Relaxed structures: I-42d CuGaTe2(110) on I-42d CuInTe2(110)

1 cell of CuGaTe2(110) on 1 of CuInTe2(110), with [1-11] along [1-11]; the film is strained by +3.6% and +3.4% in the plane and −2.2% along its normal. The learned potential PET-MAD placed the film on the substrate, for up to three pairs of terminations. DFT then relaxed up to 6 Å on each side of the interface, with the rest of the substrate held and the rest of the film rigid, and the same atoms of each slab alone.

The interface (22 Cu, 11 Ga, 11 In and 44 Te atoms), relaxed in r2SCAN+rVV10:
88
Lattice="7.5997 0 0 -2.5272 7.1672 0 0 0 60.48" pbc="T T F"
Te 2.294 6.181 7.605
Te -0.016 2.795 7.715
In 7.072 0.182 8.539
Cu 2.158 3.858 8.525
Te 3.759 2.514 9.933
Cu 1.48 7.069 9.869
In -1.269 3.646 10.064
Te -1.065 6.421 10.234
Te 2.629 6.36 12.084
In 2.54 3.551 12.239
Cu -2.525 7.165 12.221
Te -0.084 2.565 12.388
Te -1.348 6.149 14.282
In 3.8 0 14.433
Cu -1.264 3.584 14.433
Te 3.889 2.81 14.583
Te 0.089 2.81 16.477
In 0 0 16.628
Cu 2.536 3.584 16.628
Te 2.452 6.149 16.778
Te 3.715 2.565 18.673
Cu 3.8 0 18.823
In -1.264 3.584 18.823
Te -1.174 6.394 18.973
Te 2.625 6.394 20.868
Cu 0 0 21.018
In 2.536 3.584 21.018
Te -0.084 2.565 21.168
Te -1.348 6.149 23.063
In 3.8 0 23.213
Cu -1.264 3.584 23.213
Te 3.889 2.81 23.363
Te 0.092 2.795 25.234
Cu 2.531 3.593 25.391
In -2.522 7.152 25.41
Te 2.445 6.157 25.57
Te 3.721 2.559 27.412
In -1.255 3.567 27.571
Cu 1.273 7.155 27.632
Te -1.189 6.376 27.761
Te 2.595 6.387 29.701
In 2.548 3.556 29.757
Cu 5.077 7.133 29.828
Te -0.074 2.551 29.903
Te -1.223 6.17 31.832
Ga 1.309 7.133 31.893
Te 3.924 2.638 32.026
Cu -1.245 3.567 31.952
Te 0.109 2.65 33.939
Cu 2.557 3.543 34.01
Te 2.587 6.157 34.007
Ga -2.485 7.115 33.969
Te 3.856 2.571 36.014
Cu 1.308 7.114 36.04
Ga -1.219 3.529 36.059
Te -1.162 6.231 36.095
Ga 2.581 3.532 38.126
Te 2.642 6.23 38.069
Cu -2.495 7.125 38.123
Te 0.057 2.574 38.179
Te -1.21 6.158 40.146
Cu -1.231 3.542 40.198
Ga 1.317 7.115 40.201
Te 3.908 2.646 40.255
Te 0.106 2.647 42.221
Cu 2.568 3.541 42.275
Te 2.593 6.157 42.331
Ga -2.482 7.116 42.278
Te 3.853 2.575 44.298
Cu 1.305 7.125 44.35
Ga -1.219 3.532 44.352
Te -1.155 6.229 44.407
Ga 2.581 3.532 46.429
Te 2.642 6.23 46.372
Cu -2.495 7.125 46.426
Te 0.057 2.574 46.482
Te -1.214 6.165 48.441
Cu -1.231 3.55 48.532
Ga 1.319 7.097 48.51
Te 3.911 2.629 48.559
Te 0.193 2.653 50.523
Te 2.613 6.13 50.626
Ga -2.507 7.147 50.561
Cu 2.714 3.495 50.686
Cu 3.504 0.289 52.041
Ga 5.94 3.713 52.032
Te -1.228 6.247 52.676
Te 3.782 2.662 52.882

The strained slab of I-42d CuGaTe2(110) alone (11 Cu, 11 Ga and 22 Te atoms), relaxed in r2SCAN+rVV10:
44
Lattice="7.5997 0 0 -2.5272 7.1672 0 0 0 34.56" pbc="T T F"
Te 3.816 2.671 6.7
Te -1.227 6.194 6.899
Ga 3.538 0.286 7.539
Cu 5.963 3.714 7.511
Te 0.143 2.627 8.941
Cu 2.662 3.404 8.877
Te 2.62 6.061 9.036
Ga 5.09 7.115 9.003
Te 3.873 2.568 11.005
Cu 1.308 7.101 11.023
Ga -1.196 3.525 11.054
Te -1.165 6.23 11.115
Ga 2.586 3.525 13.132
Te 2.647 6.224 13.075
Cu -2.491 7.118 13.129
Te 0.061 2.567 13.185
Cu -1.227 3.535 15.204
Te -1.206 6.152 15.152
Ga 1.322 7.109 15.206
Te 3.913 2.639 15.261
Te 0.11 2.64 17.227
Cu 2.572 3.535 17.28
Te 2.597 6.151 17.337
Ga -2.478 7.109 17.283
Te 3.858 2.568 19.304
Ga -1.214 3.525 19.358
Te -1.151 6.223 19.412
Cu 1.31 7.119 19.355
Ga 2.586 3.525 21.435
Te 2.647 6.224 21.378
Cu -2.491 7.118 21.432
Te 0.061 2.567 21.488
Te -1.21 6.159 23.446
Cu -1.227 3.544 23.538
Ga 1.324 7.09 23.516
Te 3.916 2.622 23.564
Te 0.197 2.647 25.529
Te 2.617 6.123 25.631
Ga -2.502 7.14 25.566
Cu 2.718 3.488 25.691
Cu 3.509 0.282 27.046
Ga 5.944 3.707 27.038
Te -1.224 6.241 27.682
Te 3.786 2.656 27.888
